Relaxed structures: amorphous SiO2/HfO2 with an oxide layer of 75% Al and 25% Be

Each slab has the added oxide between SiO2 below and HfO2 above. Learned potentials melted, quenched and relaxed it. DFT then relaxed only its middle, for up to 12 steps.

A slab (Al6Be2Hf24O107Si24), relaxed in r2SCAN:
163
Lattice="10.5 0 0 0 10.5 0 0 0 28" pbc="T T F"
O 4.413 2.258 5.114
O 3.94 5.146 5.164
O 2.058 3.404 5.302
O 4.41 7.723 5.418
O 5.436 10.142 5.505
O 2.868 0.084 5.574
Si 3.628 3.621 5.647
O 1.858 6.798 5.573
O 9.622 7.086 5.622
O 0.536 1.276 5.811
O 7.02 7.79 5.779
Si 4.308 0.776 5.862
Si 3.434 6.524 5.9
O 0.703 9.109 5.992
O 10.113 3.799 6.143
Si 5.616 8.594 6.069
Si 0.883 2.815 6.232
Si 0.564 7.515 6.25
O 7.891 5.193 6.252
Si 1.424 10.497 6.311
Si 8.194 6.815 6.373
Si 8.693 3.921 6.916
O 8.135 2.381 6.964
O 3.928 3.719 7.236
O 4.317 1.161 7.454
O 3.536 6.479 7.509
O 1.507 2.741 7.748
O 5.439 8.671 7.685
O 0.491 7.145 7.846
O 1.609 0.13 7.933
O 6.822 0.281 7.982
O 8.406 7.182 7.954
Si 7.302 1.797 8.248
Si 4.563 2.6 8.191
O 6.127 2.892 8.289
O 8.848 4.271 8.477
Si 1.221 1.483 8.735
Si 6.03 9.64 8.836
O 10.097 1.586 8.888
Si 9.74 7.282 8.892
Si 3.668 6.449 9.139
O 9.804 8.871 9.273
O 5.187 6.729 9.611
O 4.067 2.657 9.726
O 7.76 1.787 9.792
O 2.561 7.451 9.775
O 6.871 8.571 9.816
O 5.016 10.382 9.858
Si 8.874 4.851 9.969
O 3.421 5.057 9.951
O 9.941 6.095 9.986
O 1.632 1.761 10.254
Si 9.287 1.893 10.262
O 7.495 5.683 10.276
Si 6.556 7.053 10.391
O 9.346 3.486 10.822
Si 3.992 3.846 10.833
Si 10.015 9.48 10.767
O 1.142 9.401 10.982
O 9.612 0.553 11.15
Si 2.261 8.22 11.173
Si 4.466 10.271 11.383
O 9.093 8.446 11.553
O 3.688 8.888 11.553
Si 2.203 1.882 11.748
O 3.51 0.991 11.758
O 2.745 3.479 11.921
O 5.24 3.896 11.871
O 6.389 7.12 12.017
O 1.836 7.375 12.466
O 5.569 10.375 12.528
O 1.268 1.647 12.992
Be 9.212 8.151 12.977
Be 2.972 3.857 13.581
Si 6.749 6.876 13.558
O 10.423 8.86 13.704
Hf 5.664 3.546 13.839
O 7.84 9.766 13.823
O 8.33 7.213 13.889
Al 1.643 8.236 13.988
O 3.907 2.64 14.192
O 6.642 5.366 14.194
O 6.932 1.856 14.337
O 4.131 5.027 14.323
O 5.685 7.791 14.425
Hf 6.146 10.425 14.355
O 2.286 9.819 14.452
Al 9.382 10.014 14.462
O 1.856 4.104 14.629
O 9.859 1.143 14.776
Hf 1.542 1 14.885
O 2.765 7.153 14.967
Al 4.451 6.644 15.084
Al 1.64 5.746 15.238
O 0.251 6.719 15.184
Al 8.452 2.133 15.328
O 8.405 3.829 15.486
Al 9.177 7.342 15.472
O 9.177 9.065 15.952
O 5.521 3.57 16.096
Hf 3.481 3.65 16.142
O 5.566 0.212 16.296
O 2.599 1.88 16.363
Hf 7.09 4.806 16.516
O 5.174 6.202 16.687
O 8.28 6.525 16.726
O 2.228 5.254 16.819
O 0.94 0.22 16.874
O 8.611 1.442 17.012
Hf 9.66 10.219 17.546
Hf 5.334 0.202 18.234
O 7.795 3.992 18.183
Hf 1.799 1.579 18.324
O 2.977 3.297 18.293
O 5.205 8.782 18.293
O 0.302 3.202 18.426
O 9.391 8.59 18.547
Hf 5.058 6.913 18.609
Hf 1.723 4.815 18.668
Hf 8.797 6.808 18.711
Hf 8.871 2.493 18.751
O 3.448 0.616 18.992
O 7.053 0.78 19.08
O 10.375 0.804 19.134
O 10.46 5.827 19.107
O 6.869 6.252 19.1
O 3.382 5.953 19.167
O 1.69 2.022 20.783
O 5.191 2.02 20.781
O 8.692 2.02 20.781
O 1.69 7.273 20.791
O 5.19 7.271 20.785
O 8.695 7.27 20.788
O 1.693 4.747 20.983
O 5.191 4.746 20.982
O 8.694 4.745 20.981
O 1.693 9.995 20.98
O 5.193 9.994 20.978
O 8.697 9.993 20.98
Hf 3.443 0.61 21.266
Hf 6.945 0.608 21.265
Hf 10.444 0.61 21.267
Hf 3.442 5.861 21.274
Hf 6.944 5.859 21.272
Hf 10.443 5.861 21.275
Hf 1.692 3.273 22.369
Hf 5.192 3.271 22.367
Hf 8.693 3.271 22.367
Hf 1.693 8.526 22.373
Hf 5.193 8.524 22.369
Hf 8.695 8.523 22.371
O 3.445 1.978 22.737
O 6.943 1.979 22.735
O 10.44 1.977 22.74
O 3.448 7.23 22.745
O 6.94 7.231 22.74
O 10.441 7.228 22.749
O 3.441 4.419 22.797
O 6.943 4.419 22.795
O 10.443 4.418 22.797
O 3.442 9.672 22.793
O 6.944 9.671 22.792
O 10.445 9.67 22.796

A slab (Al6Be2Hf24O107Si24), relaxed in r2SCAN:
163
Lattice="10.5 0 0 0 10.5 0 0 0 28" pbc="T T F"
O 0.461 9.756 5.034
O 0.655 1.933 5.14
O 9.621 7.134 5.229
O 3.019 0.403 5.467
O 9.746 4.379 5.533
Si 1.363 0.512 5.643
Si 9.87 8.713 5.728
O 8.379 9.39 5.718
Si 10.28 2.947 6.124
O 5.738 10.232 6.147
Si 9.252 5.818 6.177
Si 4.124 10.233 6.524
O 7.651 5.815 6.583
O 3.642 8.702 6.585
O 8.962 2.128 6.662
O 4.944 6.432 6.661
Si 7.14 9.61 6.775
O 2.16 6.698 7.124
O 0.056 8.493 7.181
O 1.25 0.537 7.26
Si 3.674 7.267 7.296
O 0.745 3.134 7.44
Si 6.43 6.566 7.375
O 6.796 8.162 7.438
O 10.139 5.967 7.533
Si 0.728 7.141 7.776
O 7.773 0.113 7.888
O 4.055 0.388 8.018
Si 8.644 1.46 8.114
Si 0.999 1.764 8.297
O 10.052 1.369 8.937
O 6.143 5.999 8.897
O 3.961 7.389 8.891
O 7.706 2.462 8.995
O 2.267 1.867 9.277
Si 3.218 0.519 9.37
O 0.731 7.321 9.394
O 2.151 9.835 9.686
Si 5.046 6.657 9.876
O 4.217 0.641 10.644
Si 7.817 2.873 10.567
O 4.474 5.378 10.702
O 8.951 3.964 10.835
O 5.777 7.807 10.766
O 10.234 10.109 10.906
O 6.318 3.403 11.049
Si 0.557 7.02 10.991
Si 1.318 9.797 11.091
O 0.835 5.461 11.276
O 8.211 1.499 11.36
Si 4.896 4.026 11.515
Be 10.074 4.653 11.531
O 3.702 2.914 11.638
O 9.586 7.216 11.727
O 1.45 8.267 11.664
O 7.77 9.506 11.682
Si 8.971 0.141 11.802
O 2.027 0.512 12.005
Si 3.518 1.297 11.975
Si 6.507 8.554 11.995
O 7.14 7.257 12.947
O 5.065 4.619 13.046
O 5.448 9.168 13.002
Al 8.812 6.51 13.066
O 9.716 0.447 13.211
O 9.503 4.883 13.191
O 4.12 1.028 13.422
Al 0.052 1.16 14.526
O 0.362 2.948 14.452
Si 4.553 4.181 14.481
O 3.227 3.221 14.594
Si 9.571 3.996 14.553
Si 7.183 7.756 14.596
O 7.993 9.113 14.567
Al 4.753 9.198 14.592
O 8.217 3.105 14.69
O 3.062 8.741 14.817
Be 1.822 9.627 14.789
O 1.823 5.566 14.861
O 8.368 6.624 14.893
O 5.624 2.958 14.997
O 0.602 8.665 15.018
Al 4.186 1.622 15.07
O 1.69 0.656 15.185
Al 1.732 3.905 15.344
O 5.731 7.793 15.277
Al 9.462 9.215 15.472
O 5.03 0.127 15.623
O 4.543 5.287 15.586
O 9.548 0.446 15.785
Si 7.043 3.255 15.787
Hf 1.942 7.187 15.831
O 9.919 4.753 15.907
O 7.099 4.678 16.573
O 3.887 1.982 16.929
O 7.112 2.215 17.03
O 1.92 3.453 17.023
O 9.157 8.441 17.022
Hf 8.975 6.192 17.073
O 3.571 7.204 17.118
Hf 5.383 6.149 17.201
O 0.494 6.814 17.213
Hf 1.877 1.081 17.315
O 7.126 7.072 17.339
O 7.235 10.249 17.448
O 0.008 2.081 17.49
Hf 5.357 0.552 17.66
Hf 9.103 0.592 17.806
O 3.315 10.153 17.802
O 0.605 10.123 17.891
O 5.264 4.494 18.412
O 8.997 4.545 18.474
Hf 3.508 3.434 18.67
Hf 7.193 3.435 18.741
Hf 0.381 3.627 18.718
Hf 0.059 8.36 18.712
Hf 7.319 8.625 18.71
Hf 3.71 8.429 18.775
O 5.459 9.585 19.001
O 5.454 2.021 19.146
O 5.308 7.112 19.121
O 2.024 1.977 19.174
O 8.618 2.015 19.212
O 2.028 4.65 19.165
O 8.939 7.11 19.165
O 1.903 7.687 19.255
O 8.967 9.718 19.277
O 0.153 3.157 20.837
O 3.65 3.158 20.834
O 7.151 3.159 20.835
O 0.155 8.409 20.83
O 3.653 8.408 20.832
O 7.155 8.41 20.831
O 0.152 0.63 21.031
O 3.652 0.631 21.027
O 7.154 0.633 21.029
O 0.149 5.881 21.031
O 3.653 5.881 21.03
O 7.15 5.881 21.029
Hf 1.902 1.745 21.318
Hf 5.403 1.746 21.316
Hf 8.904 1.746 21.32
Hf 1.901 6.995 21.315
Hf 5.402 6.997 21.316
Hf 8.9 6.995 21.317
Hf 0.151 4.409 22.421
Hf 3.651 4.409 22.419
Hf 7.149 4.409 22.419
Hf 0.152 9.657 22.418
Hf 3.652 9.659 22.417
Hf 7.153 9.66 22.417
O 1.903 0.304 22.844
O 5.401 0.305 22.841
O 8.901 0.306 22.846
O 1.902 3.113 22.791
O 5.401 3.113 22.789
O 8.903 3.114 22.792
O 1.901 5.555 22.842
O 5.401 5.555 22.843
O 8.898 5.555 22.845
O 1.901 8.363 22.786
O 5.404 8.365 22.787
O 8.902 8.364 22.788

A slab (Al6Be2Hf24O107Si24), relaxed in r2SCAN:
163
Lattice="10.5 0 0 0 10.5 0 0 0 28" pbc="T T F"
O 3.448 8.718 5.044
O 0.634 7.739 5.199
O 6.03 9.548 5.174
O 8.596 8.468 5.532
O 4.009 0.845 5.64
O 7.993 0.663 5.805
Si 2.166 7.961 5.77
Si 4.506 9.771 5.755
O 9.42 3.087 5.924
Si 7.485 9.611 5.947
O 9.349 5.873 6.015
O 2.666 6.396 5.996
O 3.148 3.468 6.108
Si 9.773 7.464 6.088
O 10.472 0.589 6.19
Si 9.185 1.55 6.483
Si 3.411 1.947 6.703
Si 9.834 4.478 6.729
Si 2.521 4.906 6.704
O 0.948 4.583 6.878
O 1.863 9.152 6.884
Si 1.078 0.036 7.245
O 2.069 1.305 7.361
O 4.611 9.432 7.353
O 7.209 9.273 7.509
O 10.144 7.732 7.665
O 4.399 2.02 8
O 8.902 1.745 8.084
O 3.348 5.159 8.061
O 9.188 4.302 8.218
Si 5.838 8.989 8.307
O 0.243 10.16 8.585
O 5.655 7.423 8.696
Si 0.477 8.464 8.839
Be 4.432 3.164 8.916
O 1.878 7.489 8.937
Si 8.815 2.995 9.084
O 7.257 3.163 9.366
Si 2.579 6.051 9.37
O 5.737 9.916 9.629
O 4.899 3.702 10.191
O 1.429 5.254 10.226
O 3.917 6.179 10.224
Si 5.427 6.749 10.169
O 10.356 8.381 10.325
O 9.727 2.801 10.424
O 6.788 5.946 10.502
O 3.572 0.65 10.656
Si 6.319 3.131 10.669
Si 5.163 0.322 10.822
O 9.347 5.519 11.029
O 6.094 1.593 11.072
O 9.105 0.495 11.339
O 5.254 7.758 11.393
Si 0.415 5.523 11.52
O 1.13 1.416 11.615
Si 7.829 5.38 11.637
Si 10.036 1.786 11.663
O 7.637 8.858 11.728
O 1.917 9.401 11.72
Si 2.414 0.448 11.785
O 7.202 3.858 11.828
Si 0.591 8.475 11.77
O 0.903 6.955 12.167
O 5.346 10.069 12.274
Si 6.147 8.631 12.354
Si 8.66 9.892 12.421
O 0.538 4.516 12.764
O 10.062 9.141 12.856
O 7.832 6.031 13.09
O 3.154 0.781 13.197
O 9.598 2.184 13.196
O 7.898 0.02 13.728
O 6.289 8.041 13.821
O 5.694 1.905 14.015
Si 4.475 0.802 14.157
Hf 10.398 3.704 14.461
Al 7.343 5.355 14.613
O 8.337 3.911 14.742
O 5.71 4.717 14.723
O 4.893 9.896 14.812
Hf 7.912 1.864 14.899
O 1.541 2.698 14.854
O 1.81 9.439 15.057
O 8.965 8.445 15.207
Al 5.027 3.033 15.34
O 3.642 7.023 15.318
Hf 7.041 9.114 15.29
O 3.787 1.544 15.487
Al 0.208 8.813 15.52
Al 4.509 5.599 15.655
O 3.639 4.072 15.798
Hf 1.799 0.968 15.854
O 9.64 2.125 16.004
O 7.55 6.347 16.112
Hf 3.693 8.77 16.111
O 7.667 0.323 16.186
O 0.493 4.69 16.219
O 6.372 2.594 16.437
Al 2.06 3.844 16.502
O 0.233 7.339 16.508
Al 8.917 7.368 16.712
O 5.672 8.773 16.824
O 0.023 10.122 16.785
Be 8.895 10.406 17.236
O 1.576 2.33 17.344
O 5.196 5.749 17.293
O 2.77 10.279 17.295
O 8.296 8.865 17.636
O 2.471 5.146 17.841
Hf 0.472 5.853 18.045
Hf 10.138 2.36 18.119
O 8.261 3.711 18.144
O 3.199 7.91 18.057
O 8.965 6.301 18.172
Hf 7.147 5.432 18.256
O 8.567 1.053 18.354
Hf 6.853 2.256 18.393
Hf 1.458 9.436 18.537
Hf 6.59 9.194 18.561
Hf 3.89 6.205 18.696
O 5.868 0.511 18.964
O 5.846 4.003 19.045
O 0.241 4.078 19.003
O 0.688 7.62 19.05
O 0.56 0.604 19.077
O 5.887 7.362 19.081
O 1.902 2.309 20.66
O 7.152 2.299 20.661
O 1.904 5.798 20.654
O 7.154 5.801 20.658
O 1.904 9.3 20.659
O 7.155 9.295 20.66
O 9.878 5.801 20.847
O 4.627 2.299 20.853
O 9.875 2.304 20.851
O 4.629 5.798 20.851
O 4.628 9.298 20.851
O 9.88 9.304 20.853
Hf 5.743 0.548 21.144
Hf 0.492 0.554 21.143
Hf 5.743 4.05 21.143
Hf 0.495 4.053 21.141
Hf 0.495 7.55 21.139
Hf 5.747 7.548 21.144
Hf 3.158 2.3 22.242
Hf 8.409 2.301 22.244
Hf 3.159 5.798 22.239
Hf 8.412 5.799 22.241
Hf 3.16 9.297 22.241
Hf 8.41 9.299 22.242
O 7.115 0.549 22.614
O 1.866 0.556 22.613
O 1.867 4.056 22.616
O 7.118 4.053 22.614
O 1.868 7.55 22.61
O 7.119 7.55 22.617
O 4.306 0.547 22.666
O 9.556 0.552 22.669
O 4.309 4.049 22.667
O 9.559 4.051 22.666
O 4.308 7.548 22.667
O 9.56 7.549 22.663

A slab (Al6Be2Hf24O107Si24), relaxed in r2SCAN:
163
Lattice="10.5 0 0 0 10.5 0 0 0 28" pbc="T T F"
O 0.962 0.732 5.206
O 6.463 9.793 5.152
O 8.982 10.395 5.213
O 3.79 0.089 5.434
O 8.366 7.775 5.39
O 9.45 2.54 5.454
O 7.145 3.904 5.533
Si 7.912 9.303 5.731
Si 9.97 1.032 5.813
O 9.337 5.275 5.763
O 4.889 5.607 5.836
O 4.597 8.189 5.88
Si 5.062 9.721 5.99
Si 2.286 0.317 6.07
O 4.737 3.018 6.076
Si 8.681 3.822 6.101
Si 5.747 4.28 6.268
Si 9.066 6.73 6.445
Si 4.341 6.861 6.741
O 0.046 7.358 6.775
O 1.889 9.407 6.781
O 2.49 1.681 6.943
O 2.732 6.909 7.086
Si 3.699 2.698 7.266
Si 1.471 7.931 7.339
O 9.979 0.842 7.429
O 7.829 9.237 7.365
O 5.452 10.163 7.529
O 8.748 3.639 7.721
O 8.011 6.479 7.705
O 3.157 4.156 7.806
O 6.177 4.528 7.819
O 5.326 6.929 8.051
O 0.675 4.201 8.445
Si 6.609 5.971 8.425
Si 6.807 9.943 8.419
O 4.516 2.015 8.485
O 7.644 0.756 8.879
Si 9.289 0.791 8.904
O 1.1 8.086 8.94
Si 9.727 3.682 8.995
Si 2.184 4.193 9.107
O 9.736 2.182 9.632
O 9.748 9.911 9.623
O 6.464 8.984 9.682
O 2.404 2.772 9.871
Si 3.912 2.098 9.97
O 9.12 4.768 10.034
O 2.658 5.424 10.047
O 6.977 6.382 10.027
Si 0.045 8.57 10.088
O 3.849 0.566 10.503
O 9.472 7.363 10.514
O 4.562 7.29 10.582
Si 6.068 7.823 10.736
Si 8.557 6.046 10.833
O 4.817 3.038 10.867
Si 3.502 6.208 11.223
O 0.861 9.061 11.392
O 2.404 7.081 12.004
Si 4.107 0.36 12.091
O 6.62 8.038 12.176
O 4.286 5.27 12.252
O 8.067 5.658 12.279
Si 1.997 8.572 12.44
O 5.645 0.392 12.505
Al 4.516 3.538 12.504
O 3.289 9.545 12.512
O 3.462 1.751 12.733
O 8.398 1.405 12.901
O 0.92 2.651 13.1
O 6.181 3.272 13.155
Be 9.008 0.052 13.335
Al 6.688 1.542 13.334
Al 7.326 4.629 13.544
Be 7.151 8.434 13.565
Si 2.329 2.344 13.813
O 8.475 9.207 13.794
Al 9.84 2.243 13.877
O 1.356 8.519 13.901
O 3.311 3.701 14.037
O 8.821 3.807 14.092
O 10.084 0.465 14.347
O 6.285 5.555 14.679
O 0.306 6.26 14.773
O 6.388 1.149 15.02
O 6.536 8.237 15.003
O 2.288 1.377 15.072
Si 1.374 7.434 15.108
O 2.8 6.664 15.228
Hf 4.177 5.17 15.291
O 0.041 2.735 15.555
Hf 10.056 4.656 15.57
Hf 9.35 9.553 15.706
Hf 5.777 9.718 16.213
Al 1.048 1.5 16.307
O 5.311 3.644 16.346
O 0.646 8.386 16.282
O 3.897 9.054 16.402
Al 6.215 2.144 16.47
O 8.394 5.14 16.462
Hf 6.961 6.704 16.451
O 4.961 6.258 16.791
O 8.771 7.785 16.805
O 7.803 10.307 16.817
O 10.215 0.498 16.927
O 3.075 4.562 17.092
O 5.191 0.925 17.263
O 0.263 4.556 17.51
O 7.542 2.519 17.598
O 6.045 8.29 17.633
O 1.99 1.612 17.752
Hf 4.021 7.897 17.978
Hf 5.07 4.513 18.195
O 1.708 6.995 18.234
Hf 10.262 7.815 18.215
Hf 8.78 0.886 18.316
O 6.844 5.365 18.325
Hf 8.641 4.359 18.408
Hf 3.603 1.01 18.517
Hf 1.922 5.07 18.556
O 9.574 2.623 19.028
O 4.392 2.785 19.041
O 9.551 6.146 19.023
O 4.011 9.599 19.031
O 9.639 9.569 18.986
O 3.996 6.005 19.054
O 2.926 0.898 20.646
O 8.179 0.904 20.631
O 8.179 4.4 20.632
O 2.929 7.886 20.645
O 8.181 7.898 20.629
O 2.926 4.388 20.652
O 0.203 0.9 20.841
O 5.449 0.9 20.829
O 0.204 4.398 20.844
O 5.451 4.398 20.835
O 0.207 7.901 20.836
O 5.452 7.896 20.825
Hf 4.331 2.648 21.131
Hf 9.588 2.65 21.123
Hf 4.334 6.146 21.13
Hf 9.589 6.15 21.119
Hf 4.336 9.646 21.123
Hf 9.591 9.65 21.12
Hf 1.671 0.896 22.232
Hf 6.92 0.901 22.214
Hf 1.669 4.395 22.236
Hf 6.923 4.401 22.217
Hf 1.671 7.895 22.23
Hf 6.922 7.899 22.211
O 2.962 2.64 22.61
O 8.21 2.654 22.589
O 2.962 6.145 22.605
O 8.211 6.154 22.584
O 2.963 9.641 22.593
O 5.771 9.65 22.644
O 8.21 9.651 22.581
O 0.519 2.647 22.66
O 5.771 2.65 22.651
O 0.519 6.15 22.657
O 5.771 6.153 22.651
O 0.52 9.648 22.658

A slab (Al6Be2Hf24O107Si24), relaxed in r2SCAN:
163
Lattice="10.5 0 0 0 10.5 0 0 0 29" pbc="T T F"
O 3.967 4.629 5.472
O 3.258 1.998 5.707
O 1.226 3.705 5.763
O 4.621 7.228 5.805
Si 2.859 3.557 6.067
O 6.643 5.344 6.135
Si 5.016 5.669 6.219
O 9.648 1.973 6.535
O 9.304 4.615 6.515
O 6.356 9.007 6.469
O 3.869 9.921 6.524
O 8.404 7.239 6.573
Si 10.417 3.417 6.745
Si 4.815 8.59 6.739
O 8.76 9.915 6.696
Si 8.084 5.656 6.9
Si 3.644 0.997 6.954
Si 7.81 8.662 7.101
Si 8.967 0.831 7.484
O 5.014 1.647 7.542
O 2.965 3.715 7.678
O 4.716 5.544 7.797
O 7.546 1.38 8.042
O 2.458 1.23 8.096
O 0.539 3.223 8.264
O 4.599 8.04 8.268
O 8.011 5.58 8.528
O 2.336 6.853 8.452
Si 2.073 2.758 8.63
Si 6.07 1.26 8.689
Si 3.93 6.607 8.694
O 7.625 8.585 8.734
O 9.85 0.458 8.778
O 5.637 10.237 9.058
O 10.43 6.488 9.252
O 0.984 8.976 9.344
Si 1.214 7.409 9.498
Si 9.075 5.682 9.731
Si 6.737 9.346 9.901
Si 0.27 10.317 9.919
O 6.016 2.189 9.978
O 2.419 3.291 10.093
O 3.821 5.819 10.186
O 9.245 4.177 10.345
O 1.466 0.693 10.576
O 6.004 8.219 10.776
Si 3.332 4.339 10.886
O 8.485 6.622 10.877
O 7.434 10.411 10.932
O 1.711 7.407 11.14
O 9.806 9.997 11.158
Si 5.834 2.616 11.523
O 4.556 3.562 11.475
Si 8.626 3.635 11.773
O 8.967 2.022 11.889
O 7.012 3.654 11.9
Si 8.663 0.357 11.972
O 2.519 4.923 12.148
O 3.528 0.209 12.192
Si 1.946 0.538 12.151
Al 3.116 6.577 12.19
Si 5.938 7.97 12.39
Si 8.68 6.542 12.487
O 5.733 1.449 12.623
O 4.764 6.875 12.556
Si 0.981 8.072 12.601
O 1.241 9.64 12.739
O 8.996 4.931 12.769
O 10.039 7.425 12.831
O 1.568 1.872 12.924
O 7.385 7.432 12.913
O 5.562 9.349 13.138
Si 4.772 0.268 13.268
O 2.126 7.334 13.499
O 8.611 10.364 13.468
Hf 2.221 3.387 14.145
O 4.129 3.575 14.187
O 4.28 0.51 14.762
Hf 5.423 4.937 14.903
O 1.514 5.055 14.864
O 7.174 5.831 14.858
Be 9.007 9.791 14.853
O 4.074 6.375 15.178
Al 2.283 6.532 15.159
O 8.703 8.371 15.506
O 1.7 2.382 15.749
Al 7.4 7.227 15.837
O 9.855 10.435 15.989
O 5.981 8.206 16.081
O 2.458 7.873 16.232
Al 4.273 7.84 16.27
Al 3.713 0.502 16.44
Al 0.693 1.002 16.367
O 5.654 4.35 16.63
O 2.048 10.45 16.679
O 4.235 9.482 17.244
O 3.947 1.989 17.377
Hf 9.332 8.736 17.47
O 7.763 7.144 17.637
O 0.366 7.432 17.736
O 0.468 1.933 17.838
O 7.036 1.96 17.756
O 4.431 7.131 17.895
Hf 2.166 3.14 17.974
O 1.293 4.852 18.109
Hf 2.087 8.802 18.111
Hf 5.502 3.142 18.205
Hf 5.936 8.709 18.298
O 7.759 9.701 18.346
O 0.272 9.737 18.521
O 3.719 4.221 18.782
O 6.087 4.918 19.263
O 9.293 4.914 19.333
Hf 0.403 6.123 19.312
Hf 7.362 0.964 19.388
Hf 7.762 6.046 19.45
Hf 0.631 0.906 19.537
Hf 4.294 5.968 19.458
O 2.644 10.145 19.55
O 5.467 10.196 19.541
O 2.327 7.204 19.726
O 2.079 2.32 19.841
O 9.255 1.613 19.916
O 5.919 7.431 19.91
O 9.271 7.47 19.902
O 5.865 2.238 20.008
Be 4.044 0.064 20.137
O 0.555 0.912 21.556
O 4.06 0.913 21.561
O 7.556 0.915 21.559
O 0.557 6.162 21.557
O 4.059 6.163 21.559
O 7.553 6.163 21.561
O 0.559 3.438 21.752
O 4.06 3.44 21.752
O 7.554 3.441 21.754
O 0.557 8.69 21.752
O 4.06 8.689 21.753
O 7.555 8.691 21.751
Hf 2.309 2.324 22.04
Hf 5.807 2.323 22.044
Hf 9.306 2.324 22.041
Hf 2.308 7.575 22.038
Hf 5.808 7.573 22.042
Hf 9.306 7.575 22.041
Hf 0.559 4.91 23.14
Hf 4.059 4.909 23.143
Hf 7.556 4.909 23.145
Hf 0.558 10.162 23.141
Hf 4.06 10.159 23.144
Hf 7.558 10.16 23.143
O 2.304 0.955 23.514
O 5.811 0.954 23.519
O 9.31 0.954 23.516
O 2.305 6.204 23.51
O 5.807 6.202 23.517
O 9.309 6.201 23.511
O 2.311 3.762 23.567
O 5.806 3.759 23.575
O 9.307 3.76 23.567
O 2.31 9.014 23.565
O 5.808 9.011 23.57
O 9.307 9.012 23.567

A slab (Al6Be2Hf24O107Si24), relaxed in r2SCAN:
163
Lattice="10.5 0 0 0 10.5 0 0 0 29" pbc="T T F"
O 2.502 4.258 5.436
O 5.231 5.897 5.658
O 10.445 3.09 5.854
Si 3.899 4.96 6.085
O 7.493 2.953 6.279
O 7.966 6.501 6.314
Si 1.437 3.488 6.449
O 4.702 3.563 6.413
Si 9.06 3.06 6.795
Si 6.396 6.218 6.802
O 0.376 6.528 6.827
O 2.119 2.193 7.113
O 3.147 6.063 7.058
Si 6.14 3.351 7.162
Si 9.309 6.097 7.197
O 9.16 4.525 7.439
O 6.425 4.864 7.739
Si 1.668 5.991 7.748
O 5.918 7.503 7.658
O 9.197 1.808 7.828
O 1.319 4.409 7.809
O 5.834 2.175 8.232
O 5.696 10.062 8.396
O 3.481 0.656 8.478
O 9.209 6.753 8.646
Si 2.323 1.757 8.665
Si 6.169 8.598 8.817
Si 5.029 0.92 8.896
O 7.749 8.847 9.008
O 0.892 1.212 9.187
O 1.892 6.64 9.228
Si 9.854 1.72 9.31
O 3.021 2.953 9.513
Si 8.791 7.855 9.738
O 9.782 3.169 9.991
O 5.48 8.163 10.211
O 9.194 0.644 10.301
O 10.046 8.679 10.31
O 5.226 0.958 10.496
Si 1.708 6.156 10.767
Si 3.072 3.556 11.01
O 2.974 5.152 11.036
O 0.295 5.364 11
O 8.024 7.25 11.085
Si 9.947 10.028 11.228
Si 9.769 4.128 11.268
O 8.243 4.681 11.386
O 0.976 10.455 11.592
O 1.787 2.895 11.709
O 4.384 3.048 11.795
O 1.809 7.344 11.815
Al 5.829 7.939 11.842
Si 4.756 1.472 11.937
Si 7.821 6.017 12.151
O 3.442 0.603 12.394
O 6.23 6.275 12.471
O 9.103 9.851 12.555
O 10.065 3.394 12.696
Si 1.913 0.325 12.837
O 5.928 1.28 12.992
O 4.338 7.883 13.016
O 6.596 9.069 13.078
Si 1.082 3.026 13.17
Al 2.567 7.831 13.248
Be 7.862 9.995 13.332
O 8.615 6.137 13.538
O 1.264 1.503 13.751
Be 5.355 6.153 13.829
O 1.954 9.465 13.792
O 1.809 4.123 14.048
O 7.043 3.72 14.164
Al 6.82 1.976 14.256
Al 5.358 8.692 14.27
O 4.707 4.879 14.351
O 7.946 0.636 14.597
O 2.065 7.092 14.775
O 9.944 7.877 14.847
Si 9.262 6.438 14.974
O 5.823 7.168 15.016
Si 5.782 4.013 15.143
Al 1.749 5.388 15.212
O 4.528 9.782 15.271
O 10.367 5.278 15.421
O 9.409 2.602 15.602
Hf 0.879 8.945 15.561
Si 9.013 1.08 15.834
O 5.788 2.412 15.755
O 10.211 0.006 15.921
O 8.23 6.547 16.226
O 5.943 4.701 16.641
O 2.69 5.013 16.639
Al 9.873 3.958 16.713
Si 4.029 9.573 16.769
O 2.397 9.59 16.948
Hf 6.266 6.701 16.957
O 8.009 1.052 17.201
O 4.653 8.145 17.332
O 0.731 3.121 17.494
O 0.425 8.243 17.501
O 8.274 3.72 17.678
O 7.862 8.858 17.73
O 4.607 0.153 17.777
Hf 6.582 2.621 17.791
O 10.155 5.482 17.927
Hf 3.589 4.652 18.254
Hf 9.209 7.409 18.285
O 4.509 2.769 18.383
O 5.026 6.003 18.566
O 7.451 6.412 18.598
Hf 1.109 9.646 18.832
O 10.128 0.666 18.893
Hf 8.088 10.336 18.927
O 2.328 0.884 19.227
O 6.49 1.114 19.247
Hf 0.821 2.273 19.179
O 2.6 6.273 19.201
Hf 4.386 1.104 19.441
Hf 8.202 4.794 19.401
Hf 4.351 7.696 19.374
Hf 0.828 5.479 19.614
O 2.308 3.766 19.732
O 6.534 3.755 19.681
O 9.692 8.923 19.704
O 2.7 8.86 19.798
O 5.924 8.85 19.842
O 9.939 3.68 19.885
O 9.602 6.323 20.072
O 0.926 2.186 21.448
O 4.423 2.186 21.449
O 7.926 2.188 21.448
O 0.927 7.436 21.45
O 4.425 7.436 21.451
O 7.928 7.437 21.45
O 0.932 4.713 21.645
O 4.43 4.712 21.645
O 7.931 4.715 21.642
O 0.93 9.962 21.644
O 4.429 9.962 21.645
O 7.93 9.963 21.642
Hf 2.68 3.598 21.934
Hf 6.18 3.599 21.932
Hf 9.68 3.6 21.932
Hf 2.679 8.848 21.936
Hf 6.179 8.85 21.934
Hf 9.679 8.849 21.935
Hf 0.93 0.935 23.032
Hf 4.43 0.935 23.033
Hf 7.931 0.935 23.031
Hf 0.932 6.184 23.035
Hf 4.432 6.183 23.035
Hf 7.932 6.184 23.034
O 2.676 2.228 23.407
O 6.177 2.229 23.403
O 9.677 2.229 23.404
O 2.677 7.477 23.41
O 6.178 7.478 23.406
O 9.68 7.479 23.408
O 2.683 5.036 23.459
O 6.183 5.037 23.458
O 9.681 5.037 23.458
O 2.681 10.286 23.459
O 6.182 10.287 23.457
O 9.68 10.287 23.458
